Relaxed crystal structures

ZnIn2SiAs4 (I-42m), relaxed in r2SCAN:
{"group": "I-42m", "cell": {"a": 5.847, "c": 11.619}, "sites": [["Zn", "2a", 0, 0, 0], ["In", "4d", 0, 0.5, 0.25], ["Si", "2b", 0, 0, 0.5], ["As", "8i", 0.2411, 0.2411, 0.3884]]}

CdIn2SiAs4 (I-42m), relaxed in r2SCAN:
{"group": "I-42m", "cell": {"a": 6.013, "c": 11.579}, "sites": [["Cd", "2a", 0, 0, 0], ["In", "4d", 0, 0.5, 0.25], ["Si", "2b", 0, 0, 0.5], ["As", "8i", 0.2289, 0.2289, 0.3838]]}
